Relaxed surfaces of YHf4N6 (Cmcm)

Miller indices refer to the conventional cell with roughly a = 3.2 Å, b = 10.6 Å, c = 16.3 Å. A slab's termination, or an adsorbate's site, needn't be the most stable one. Unless it was free, the lattice is the bulk crystal's, which may come from another functional.

A (130) slab with O added as an adsorbate (32 Hf, 48 N, 1 O and 8 Y atoms), relaxed in r2SCAN with the first 44 atoms held:
89
Lattice="7.1131 0 0 0 16.2741 0 0 0 25.0767" pbc="T T F"
N 6.325 4.069 6.423
Y 4.012 4.069 6.593
N 2.06 2.573 6.936
N 2.06 5.564 6.936
Hf 7.063 2.287 7.107
Hf 7.063 5.85 7.107
N 5.015 1.346 7.409
N 5.015 6.791 7.409
Hf 2.837 0.824 7.649
Hf 2.837 7.313 7.649
N 0.759 0.008 7.807
N 0.759 8.129 7.807
Hf 5.753 8.77 8.106
Hf 5.753 15.641 8.106
N 3.592 9.362 8.211
N 3.592 15.049 8.211
Hf 1.552 10.266 8.534
Hf 1.552 14.145 8.534
N 6.523 10.63 8.654
N 6.523 13.781 8.654
N 4.222 4.069 8.792
N 2.32 12.206 8.816
Y 1.911 4.069 8.873
Y 4.724 12.206 8.911
N 7.066 2.621 9.189
N 7.066 5.516 9.189
Hf 4.908 2.268 9.412
Hf 4.908 5.869 9.412
N 2.888 1.37 9.691
N 2.888 6.767 9.691
Hf 0.734 0.836 9.9
Hf 0.734 7.301 9.9
N 5.75 0.018 10.099
N 5.75 8.119 10.099
Hf 3.656 8.939 10.37
Hf 3.656 15.472 10.37
N 1.538 9.539 10.49
N 1.538 14.872 10.49
Hf 6.593 10.394 10.827
Hf 6.593 14.017 10.827
N 4.433 10.759 10.97
N 4.433 13.652 10.97
N 2.099 4.069 11.194
Y 6.899 4.069 11.334
Y 2.497 12.206 11.26
N 0.183 12.206 11.387
N 4.931 2.614 11.604
N 4.931 5.523 11.604
Hf 2.773 2.248 11.794
Hf 2.773 5.889 11.794
N 0.771 1.31 12.027
N 0.771 6.827 12.027
Hf 5.785 0.857 12.281
Hf 5.785 7.28 12.281
N 3.666 0.001 12.499
N 3.666 8.136 12.499
Hf 1.545 8.885 12.689
Hf 1.545 15.526 12.689
N 6.506 9.468 12.901
N 6.506 14.943 12.901
Hf 4.484 10.387 13.177
Hf 4.484 14.024 13.177
N 2.335 10.74 13.377
N 2.335 13.671 13.377
N 6.983 4.069 13.493
Y 4.643 4.069 13.66
Y 0.376 12.206 13.709
N 5.172 12.206 13.777
N 2.837 2.51 13.912
N 2.837 5.627 13.912
N 5.828 1.327 14.403
N 5.828 6.81 14.403
Hf 3.618 0.644 14.502
Hf 0.746 2.511 14.484
Hf 0.746 5.627 14.484
Hf 3.618 7.493 14.502
N 1.561 8.164 14.824
N 1.561 16.247 14.824
Hf 6.592 8.918 14.948
Hf 6.592 15.493 14.948
N 4.393 9.455 15.158
N 4.393 14.956 15.158
Hf 2.328 10.41 15.456
Hf 2.328 14.001 15.456
N 0.215 10.697 15.622
N 0.215 13.714 15.622
O 0.953 4.069 15.75
Y 5.38 12.206 15.975
N 3.069 12.206 16.133

A (130) slab with O added as an adsorbate (32 Hf, 48 N, 1 O and 8 Y atoms), relaxed in r2SCAN with the first 44 atoms held:
89
Lattice="7.1131 0 0 0 16.2741 0 0 0 25.0767" pbc="T T F"
N 6.325 4.069 6.423
Y 4.012 4.069 6.593
N 2.06 2.573 6.936
N 2.06 5.564 6.936
Hf 7.063 2.287 7.107
Hf 7.063 5.85 7.107
N 5.015 1.346 7.409
N 5.015 6.791 7.409
Hf 2.837 0.824 7.649
Hf 2.837 7.313 7.649
N 0.759 0.008 7.807
N 0.759 8.129 7.807
Hf 5.753 8.77 8.106
Hf 5.753 15.641 8.106
N 3.592 9.362 8.211
N 3.592 15.049 8.211
Hf 1.552 10.266 8.534
Hf 1.552 14.145 8.534
N 6.523 10.63 8.654
N 6.523 13.781 8.654
N 4.222 4.069 8.792
N 2.32 12.206 8.816
Y 1.911 4.069 8.873
Y 4.724 12.206 8.911
N 7.066 2.621 9.189
N 7.066 5.516 9.189
Hf 4.908 2.268 9.412
Hf 4.908 5.869 9.412
N 2.888 1.37 9.691
N 2.888 6.767 9.691
Hf 0.734 0.836 9.9
Hf 0.734 7.301 9.9
N 5.75 0.018 10.099
N 5.75 8.119 10.099
Hf 3.656 8.939 10.37
Hf 3.656 15.472 10.37
N 1.538 9.539 10.49
N 1.538 14.872 10.49
Hf 6.593 10.394 10.827
Hf 6.593 14.017 10.827
N 4.433 10.759 10.97
N 4.433 13.652 10.97
N 2.099 4.069 11.194
Y 6.899 4.069 11.334
Y 2.507 12.22 11.253
N 0.19 12.209 11.378
N 4.976 2.579 11.531
N 4.984 5.578 11.523
Hf 2.879 2.281 11.77
Hf 2.873 5.82 11.831
N 0.757 1.381 12.047
N 0.777 6.729 12.097
Hf 5.684 0.774 12.227
Hf 5.742 7.339 12.206
N 3.645 8.151 12.487
N 3.651 16.258 12.458
Hf 1.566 8.971 12.69
Hf 1.607 15.514 12.704
N 6.521 9.519 12.888
N 6.534 14.915 12.9
Hf 4.5 10.446 13.172
Hf 4.469 14.075 13.189
N 2.341 10.78 13.376
N 2.344 13.7 13.407
Y 0.38 12.256 13.706
N 2.803 2.495 13.785
N 7.052 4.069 13.81
N 5.176 12.248 13.788
Hf 0.725 2.131 14.025
N 2.886 5.634 13.983
Hf 0.701 5.998 14.066
N 5.878 1.205 14.275
Y 4.573 3.823 14.399
N 5.831 6.952 14.4
Hf 3.664 7.519 14.484
N 1.533 0.051 14.776
Hf 3.699 0.879 14.844
N 1.543 8.184 14.759
Hf 6.57 8.989 14.932
Hf 6.562 15.483 14.942
N 4.393 9.513 15.159
N 4.407 14.991 15.195
Hf 2.343 10.463 15.466
Hf 2.348 14.032 15.492
N 0.237 10.749 15.636
N 0.247 13.733 15.645
O 4.163 2.388 15.987
Y 5.401 12.246 15.991
N 3.085 12.242 16.147

A (130) slab with O added as an adsorbate (32 Hf, 48 N, 1 O and 8 Y atoms), relaxed in r2SCAN with the first 44 atoms held:
89
Lattice="7.1131 0 0 0 16.2741 0 0 0 25.0767" pbc="T T F"
N 6.325 4.069 6.423
Y 4.012 4.069 6.593
N 2.06 2.573 6.936
N 2.06 5.564 6.936
Hf 7.063 2.287 7.107
Hf 7.063 5.85 7.107
N 5.015 1.346 7.409
N 5.015 6.791 7.409
Hf 2.837 0.824 7.649
Hf 2.837 7.313 7.649
N 0.759 0.008 7.807
N 0.759 8.129 7.807
Hf 5.753 8.77 8.106
Hf 5.753 15.641 8.106
N 3.592 9.362 8.211
N 3.592 15.049 8.211
Hf 1.552 10.266 8.534
Hf 1.552 14.145 8.534
N 6.523 10.63 8.654
N 6.523 13.781 8.654
N 4.222 4.069 8.792
N 2.32 12.206 8.816
Y 1.911 4.069 8.873
Y 4.724 12.206 8.911
N 7.066 2.621 9.189
N 7.066 5.516 9.189
Hf 4.908 2.268 9.412
Hf 4.908 5.869 9.412
N 2.888 1.37 9.691
N 2.888 6.767 9.691
Hf 0.734 0.836 9.9
Hf 0.734 7.301 9.9
N 5.75 0.018 10.099
N 5.75 8.119 10.099
Hf 3.656 8.939 10.37
Hf 3.656 15.472 10.37
N 1.538 9.539 10.49
N 1.538 14.872 10.49
Hf 6.593 10.394 10.827
Hf 6.593 14.017 10.827
N 4.433 10.759 10.97
N 4.433 13.652 10.97
N 2.099 4.069 11.194
Y 6.899 4.069 11.334
Y 2.502 12.19 11.253
N 0.186 12.2 11.38
N 4.962 2.612 11.598
N 4.962 5.513 11.603
Hf 2.807 2.27 11.76
Hf 2.836 5.895 11.804
N 0.747 1.391 12.084
N 0.746 6.742 12.089
Hf 5.733 0.795 12.21
Hf 5.685 7.341 12.29
N 3.636 8.17 12.384
N 3.641 16.247 12.475
Hf 1.597 8.884 12.738
Hf 1.557 15.428 12.683
N 6.52 9.463 12.904
N 6.509 14.9 12.887
Hf 4.454 10.338 13.184
Hf 4.492 13.968 13.171
N 2.334 10.717 13.404
N 2.334 13.633 13.376
N 7.077 4.049 13.747
Y 4.668 4.071 13.74
Y 0.372 12.162 13.714
N 5.172 12.167 13.775
N 2.872 2.476 13.915
N 2.86 5.606 13.879
Hf 0.722 2.124 14.048
Hf 0.761 5.989 14.076
N 5.845 6.891 14.343
N 5.806 1.211 14.364
Hf 3.646 0.618 14.471
N 1.491 8.121 14.72
N 1.521 16.243 14.754
Hf 6.556 15.427 14.934
Hf 3.666 7.3 15.003
Hf 6.536 8.924 14.973
N 4.413 9.513 15.174
N 4.379 14.914 15.15
Hf 2.338 10.389 15.499
Hf 2.332 13.958 15.466
N 0.231 10.68 15.637
N 0.226 13.671 15.619
Y 5.369 12.11 15.984
N 3.061 12.182 16.141
O 3.661 6.701 16.697

A (130) slab (32 Hf, 48 N and 8 Y atoms), relaxed in r2SCAN with the first 44 atoms held:
88
Lattice="7.1131 0 0 0 16.2741 0 0 0 25.0767" pbc="T T F"
N 6.325 4.069 6.423
Y 4.012 4.069 6.593
N 2.06 2.573 6.936
N 2.06 5.564 6.936
Hf 7.063 2.287 7.107
Hf 7.063 5.85 7.107
N 5.015 1.346 7.409
N 5.015 6.791 7.409
Hf 2.837 0.824 7.649
Hf 2.837 7.313 7.649
N 0.759 0.008 7.807
N 0.759 8.129 7.807
Hf 5.753 8.77 8.106
Hf 5.753 15.641 8.106
N 3.592 9.362 8.211
N 3.592 15.049 8.211
Hf 1.552 10.266 8.534
Hf 1.552 14.145 8.534
N 6.523 10.63 8.654
N 6.523 13.781 8.654
N 4.222 4.069 8.792
N 2.32 12.206 8.816
Y 1.911 4.069 8.873
Y 4.724 12.206 8.911
N 7.066 2.621 9.189
N 7.066 5.516 9.189
Hf 4.908 2.268 9.412
Hf 4.908 5.869 9.412
N 2.888 1.37 9.691
N 2.888 6.767 9.691
Hf 0.734 0.836 9.9
Hf 0.734 7.301 9.9
N 5.75 0.018 10.099
N 5.75 8.119 10.099
Hf 3.656 8.939 10.37
Hf 3.656 15.472 10.37
N 1.538 9.539 10.49
N 1.538 14.872 10.49
Hf 6.593 10.394 10.827
Hf 6.593 14.017 10.827
N 4.433 10.759 10.97
N 4.433 13.652 10.97
N 2.099 4.069 11.194
Y 6.899 4.069 11.334
Y 2.501 12.206 11.243
N 0.187 12.206 11.382
N 4.965 2.622 11.607
N 4.965 5.515 11.607
Hf 2.806 2.257 11.75
Hf 2.806 5.88 11.75
N 0.749 1.399 12.087
N 0.749 6.738 12.087
Hf 5.741 0.801 12.206
Hf 5.741 7.336 12.206
N 3.648 8.157 12.478
N 3.648 16.255 12.478
Hf 1.553 8.974 12.678
Hf 1.553 15.437 12.678
N 6.512 9.507 12.887
N 6.512 14.904 12.887
Hf 4.493 10.406 13.166
Hf 4.493 14.005 13.166
N 2.333 10.759 13.389
N 2.333 13.652 13.389
Y 4.673 4.069 13.67
Y 0.377 12.206 13.703
N 7.079 4.069 13.763
N 5.18 12.206 13.788
N 2.878 2.493 13.922
N 2.878 5.644 13.922
Hf 0.732 2.128 14.043
Hf 0.732 6.009 14.043
N 5.808 1.225 14.368
N 5.808 6.912 14.368
Hf 3.647 0.631 14.471
Hf 3.647 7.506 14.471
N 1.526 8.146 14.768
N 1.526 16.265 14.768
Hf 6.565 8.962 14.929
Hf 6.565 15.45 14.929
N 4.385 9.484 15.168
N 4.385 14.928 15.168
Hf 2.339 10.426 15.471
Hf 2.339 13.985 15.471
N 0.227 10.711 15.643
N 0.227 13.7 15.643
Y 5.393 12.206 15.986
N 3.077 12.206 16.156
